Relaxed point defects in Cu2ZnSnSe2S2 (Fmm2)

Each is one defect in a periodic cell, named by the atoms that it adds and removes. Nearby atoms may have rearranged, and its site needn't be the most stable one. Unless it was free, the lattice is the bulk crystal's, which may come from another functional.

One interstitial Ga atom (Cu12GaS12Se12Sn6Zn6, charge +1), loosely relaxed in r2SCAN:
49
Lattice="-3.897 7.8771 5.5755 -3.897 7.8771 -5.5755 -7.7941 -7.8771 0" pbc="T T T"
Cu -5.889 5.894 -5.528
S -5.876 3.928 -4.394
S -9.687 3.986 -4.368
S -5.793 7.886 -4.417
S -9.747 -0.014 -4.284
Sn -11.73 3.903 -2.975
Zn -7.763 3.96 -3.009
Zn -3.962 7.87 -2.98
Sn -7.684 0.019 -2.876
Sn -3.892 3.937 -2.934
Sn -7.762 7.867 -2.936
Se -7.767 -2.053 -1.433
Se -11.678 1.884 -1.433
Se -3.885 1.891 -1.434
Se -7.752 2.097 -1.433
Se -7.762 5.822 -1.425
Se -11.548 5.963 -1.441
Se -3.895 5.99 -1.436
Se -7.761 9.908 -1.429
Cu -9.725 1.994 -0.058
Cu -5.878 -5.775 -0.011
Cu -9.745 -1.97 -0.04
Cu -5.844 -1.974 -0.008
Cu -5.83 1.987 -0.001
Cu -2.001 2.004 0.044
Cu -13.669 5.771 0.006
Cu -5.841 5.906 0.013
Cu -5.834 9.798 0.004
Cu -9.658 5.906 0.078
Cu -9.667 9.845 0.061
S -9.65 0.016 1.015
S -5.81 0.003 1.116
S -13.579 3.872 1.193
S -9.764 3.916 1.159
S -5.799 3.939 1.156
S -2.026 3.97 1.164
S -9.645 7.877 1.185
S -5.821 7.855 1.185
Zn -7.718 0.017 2.385
Zn -11.66 3.98 2.55
Sn -11.609 0.004 2.636
Zn -3.923 3.892 2.563
Sn -7.778 4.008 2.609
Zn -7.723 7.897 2.567
Se -7.66 1.932 4.125
Se -11.775 2.17 4.169
Se -3.981 5.713 4.169
Se -7.783 6.026 4.156
Ga -9.577 -0.014 4.328

One interstitial Ga atom (Cu12GaS12Se12Sn6Zn6, charge -1), loosely relaxed in r2SCAN:
49
Lattice="-3.897 7.8771 5.5755 -3.897 7.8771 -5.5755 -7.7941 -7.8771 0" pbc="T T T"
Cu -9.845 1.883 -5.444
S -9.699 3.918 -4.461
S -5.868 3.905 -4.489
S -5.955 7.862 -4.461
S -10.201 -0.034 -4.288
Zn -7.793 3.82 -3.138
Sn -11.729 3.907 -2.965
Sn -7.882 7.881 -2.965
Sn -8.127 -0.002 -2.853
Sn -3.941 3.958 -2.946
Zn -4.231 7.855 -2.932
Se -7.662 5.718 -1.623
Se -7.652 10.042 -1.616
Se -7.859 -2.07 -1.357
Se -11.722 1.836 -1.412
Se -3.974 1.895 -1.448
Se -7.879 2.101 -1.384
Se -11.702 6.031 -1.361
Se -3.942 5.981 -1.397
Cu -9.566 5.838 -0.159
Cu -9.555 9.917 -0.172
Cu -1.998 1.95 -0.069
Cu -5.873 -1.963 0.007
Cu -9.795 -1.943 0.042
Cu -5.924 1.992 0.021
Cu -5.866 5.954 0.036
Cu -5.839 9.886 0.031
Cu -9.814 2.019 0.06
Cu -13.711 5.961 0.077
Ga -10.982 7.837 0.429
S -8.761 7.872 0.653
S -2.02 3.912 1.079
S -9.895 4.016 1.144
S -5.845 3.984 1.122
S -9.669 0.022 1.172
S -5.965 0.009 1.152
S -13.634 3.957 1.189
S -5.737 7.906 1.195
Zn -3.915 4.024 2.403
Zn -7.809 -0.023 2.567
Zn -11.735 3.999 2.569
Zn -7.639 7.893 2.625
Sn -11.608 0.024 2.665
Sn -7.858 3.889 2.658
Se -11.689 2.09 4.136
Se -3.891 5.811 4.106
Se -7.838 6.041 4.131
Se -7.803 1.706 4.307
Cu -5.884 5.886 5.516

One interstitial Ga atom (Cu12GaS12Se12Sn6Zn6, atomic moments summing to 0.7 μB), relaxed in r2SCAN:
49
Lattice="-3.897 7.8771 5.5755 -3.897 7.8771 -5.5755 -7.7941 -7.8771 0" pbc="T T T"
Cu -5.905 5.886 -5.513
S -5.882 3.913 -4.389
S -9.629 3.989 -4.4
S -5.789 7.881 -4.413
S -9.766 -0.012 -4.266
Sn -11.686 3.878 -2.981
Zn -7.751 3.961 -3.004
Zn -3.959 7.86 -2.97
Sn -7.686 0.026 -2.866
Sn -3.882 3.937 -2.942
Sn -7.757 7.867 -2.924
Se -11.593 5.969 -1.455
Se -7.767 -2.064 -1.435
Se -11.687 1.849 -1.422
Se -3.883 1.885 -1.444
Se -7.753 2.111 -1.426
Se -7.774 5.815 -1.421
Se -3.89 5.982 -1.431
Se -7.775 9.909 -1.419
Cu -9.727 2.007 -0.052
Cu -5.894 -5.784 -0.001
Cu -9.736 -1.988 -0.026
Cu -5.84 -1.96 -0.017
Cu -5.823 1.985 -0.004
Cu -13.699 5.777 0.029
Cu -5.843 5.918 0.004
Cu -9.707 9.84 0.036
Cu -5.845 9.8 0.01
Cu -2.005 1.998 0.054
Cu -9.702 5.922 0.053
S -9.603 0.014 0.983
S -5.805 0.006 1.123
S -9.761 3.938 1.148
S -5.755 3.949 1.126
S -13.558 3.869 1.193
S -2.029 3.962 1.181
S -9.645 7.882 1.178
S -5.837 7.857 1.178
Zn -7.72 0.009 2.382
Zn -11.637 3.98 2.546
Zn -7.724 7.908 2.548
Zn -3.912 3.888 2.569
Sn -7.743 4.031 2.601
Sn -11.594 0.003 2.651
Se -7.695 1.917 4.095
Se -11.785 2.224 4.197
Se -4.001 5.661 4.2
Se -7.783 6.063 4.15
Ga -9.585 -0.015 4.339

One interstitial Ga atom (Cu24GaS24Se24Sn12Zn12, charge +3), relaxed in r2SCAN:
97
Lattice="0 -11.8157 5.5755 7.7941 0 -11.151 7.7941 0 11.151" pbc="T T T"
Sn 7.795 -3.955 -8.531
Se 7.802 -6.004 -7.016
Se 7.797 -1.879 -7.027
Cu 5.869 -5.905 -5.575
Cu 9.74 -5.916 -5.572
Cu 5.86 -1.969 -5.587
Cu 9.706 -1.975 -5.571
S 5.817 -7.869 -4.415
S 9.789 -7.878 -4.408
S 5.897 -3.94 -4.425
S 9.695 -3.944 -4.429
S 9.756 -0.006 -4.403
Zn 7.741 -11.805 -3.019
Sn 7.796 -7.852 -2.951
Zn 7.789 -3.949 -3.03
Sn 11.674 -3.946 -2.969
Zn 11.584 -0.009 -2.955
Sn 3.929 -3.937 -2.944
Sn 7.771 -0.007 -2.932
Se 7.805 -9.927 -1.446
Se 3.914 -5.987 -1.433
Se 11.708 -5.991 -1.444
Se 7.81 -5.81 -1.435
Se 7.787 -2.069 -1.435
Se 3.909 -1.876 -1.429
Se 11.714 -1.909 -1.439
Cu 9.716 -9.85 0.014
Cu 5.866 -9.842 -0.013
Cu 1.973 -5.895 0
Cu 5.862 -5.907 -0.009
Cu 9.76 -5.907 -0.01
Cu 1.931 -2.012 -0.047
Cu 5.852 -1.953 0.024
Cu 9.75 -2.022 -0.046
Cu 13.641 -1.982 0.018
S 5.814 -11.813 1.149
S 9.704 -7.875 1.148
S 13.686 -7.864 1.134
S 9.804 -0.012 1.056
S 13.678 -0.004 1.145
S 1.929 -7.861 1.164
S 5.899 -7.873 1.155
S 13.607 -3.951 1.156
S 1.998 -3.935 1.167
S 5.798 -3.94 1.159
S 9.798 -3.948 1.154
S 5.865 -0.002 1.179
Zn 7.98 -0.008 2.39
Zn 7.797 -7.902 2.541
Zn 3.901 -3.994 2.541
Zn 11.706 -3.97 2.543
Zn 3.952 -11.81 2.572
Sn 3.924 -7.878 2.626
Sn 11.684 -7.882 2.609
Sn 7.795 -4.02 2.577
Sn 11.725 -0.001 2.626
Se 11.723 -9.923 4.133
Se 7.803 -9.762 4.146
Se 7.826 -6.021 4.143
Se 3.896 -5.828 4.148
Se 11.724 -5.837 4.129
Se 11.711 -2.074 4.126
Se 3.837 -2.012 4.116
Se 7.935 -1.883 4.12
Se 3.908 -9.93 4.151
Ga 6.008 -0.015 4.267
Cu 1.924 -9.798 5.527
Cu 9.773 -9.816 5.539
Cu 5.86 -5.939 5.535
Cu 5.863 -9.871 5.592
Cu 13.646 -9.837 5.603
Cu 9.786 -5.92 5.563
Cu 5.856 -2.021 5.6
Cu 9.842 -1.975 5.631
S 1.773 -11.814 6.607
S 5.804 -7.884 6.729
S 9.812 -7.881 6.731
S 5.89 -3.977 6.716
S 9.73 -3.958 6.737
S 9.827 -0.001 6.754
S 5.819 -0.006 6.862
Sn 3.703 -11.814 8.038
Zn 3.903 -7.832 8.106
Zn 11.722 -7.846 8.127
Zn 7.818 -3.947 8.092
Sn 7.807 -7.805 8.15
Se 7.939 -9.941 9.69
Se 3.838 -9.802 9.689
Se 11.714 -9.745 9.705
Se 7.82 -5.801 9.715
Se 7.773 -2.091 9.703
Cu 5.871 -5.9 11.124
Cu 5.857 -9.815 11.155
Cu 9.842 -9.841 11.208
Zn 7.811 -7.85 13.676
Sn 7.901 -11.81 13.857
Se 7.768 -9.718 15.278

One interstitial Ga atom (Cu24GaS24Se24Sn12Zn12, charge +2, atomic moments summing to 0.8 μB), relaxed in r2SCAN:
97
Lattice="0 -11.8157 5.5755 7.7941 0 -11.151 7.7941 0 11.151" pbc="T T T"
Sn 7.801 -3.944 -8.517
Se 7.8 -5.988 -6.998
Se 7.785 -1.875 -7.011
Cu 5.855 -5.904 -5.56
Cu 9.74 -5.912 -5.561
Cu 5.849 -1.968 -5.561
Cu 9.695 -1.977 -5.55
S 5.816 -7.871 -4.408
S 9.785 -7.879 -4.407
S 5.893 -3.938 -4.411
S 9.698 -3.947 -4.412
S 9.766 0 -4.402
Zn 7.779 -11.808 -3.014
Zn 7.792 -3.961 -3.022
Zn 3.943 -0.003 -3.004
Sn 7.799 -7.861 -2.941
Sn 3.915 -3.947 -2.941
Sn 11.677 -3.939 -2.947
Sn 7.781 -0.01 -2.932
Se 7.79 -9.931 -1.436
Se 3.904 -5.993 -1.425
Se 11.696 -5.984 -1.43
Se 7.798 -5.819 -1.421
Se 7.818 -2.076 -1.441
Se 3.9 -1.886 -1.433
Se 11.72 -1.889 -1.433
Cu 5.853 -9.84 0.013
Cu 9.701 -9.838 0.028
Cu 1.958 -5.9 0.009
Cu 5.845 -5.903 0.015
Cu 9.746 -5.899 0.005
Cu 13.643 -5.883 -0.003
Cu 1.94 -1.984 -0.01
Cu 5.865 -1.976 -0.026
Cu 9.767 -1.988 -0.022
Cu 13.645 -1.967 0.029
S 1.859 0.001 1.113
S 5.893 -0.004 1.09
S 5.814 -11.813 1.161
S 1.923 -7.864 1.172
S 5.896 -7.873 1.167
S 9.703 -7.865 1.161
S 13.695 -7.835 1.179
S 1.993 -3.938 1.166
S 5.795 -3.93 1.16
S 9.796 -3.935 1.16
S 13.608 -3.934 1.17
Zn 7.798 -7.895 2.548
Zn 3.894 -4.003 2.546
Sn 3.837 -0.001 2.542
Zn 11.597 -11.806 2.617
Sn 3.916 -7.881 2.633
Sn 11.684 -7.864 2.627
Sn 7.793 -4.009 2.59
Zn 11.703 -3.957 2.553
Se 3.895 -9.937 4.145
Se 11.718 -9.913 4.144
Se 7.816 -9.756 4.14
Se 7.816 -6.016 4.148
Se 11.714 -5.821 4.144
Se 3.814 -2.087 4.135
Se 11.712 -2.069 4.135
Se 7.918 -1.908 4.124
Se 3.9 -5.838 4.155
Ga 6.004 -0.009 4.342
Cu 5.859 -9.848 5.549
Cu 1.934 -9.829 5.565
Cu 9.767 -9.824 5.556
Cu 13.647 -9.838 5.603
Cu 5.858 -5.939 5.558
Cu 9.771 -5.913 5.575
Cu 5.821 -2.077 5.589
Cu 9.827 -1.977 5.626
S 9.783 -11.814 6.674
S 13.689 -11.811 6.74
S 5.801 -7.895 6.732
S 9.804 -7.877 6.734
S 9.716 -3.954 6.747
S 9.823 -0.002 6.748
S 5.898 -3.993 6.758
S 5.822 -0.003 6.871
Zn 7.903 -11.802 7.969
Zn 11.713 -7.852 8.132
Zn 3.896 -7.828 8.112
Zn 7.822 -3.935 8.134
Sn 11.724 -11.812 8.216
Sn 7.801 -7.801 8.163
Se 7.925 -9.898 9.694
Se 3.82 -9.73 9.711
Se 11.715 -9.742 9.714
Se 7.803 -5.8 9.731
Se 7.786 -2.072 9.731
Cu 5.837 -9.745 11.146
Cu 9.83 -9.841 11.204
Zn 7.825 -7.847 13.711
Sn 7.901 -11.806 13.857
Se 7.786 -9.726 15.3
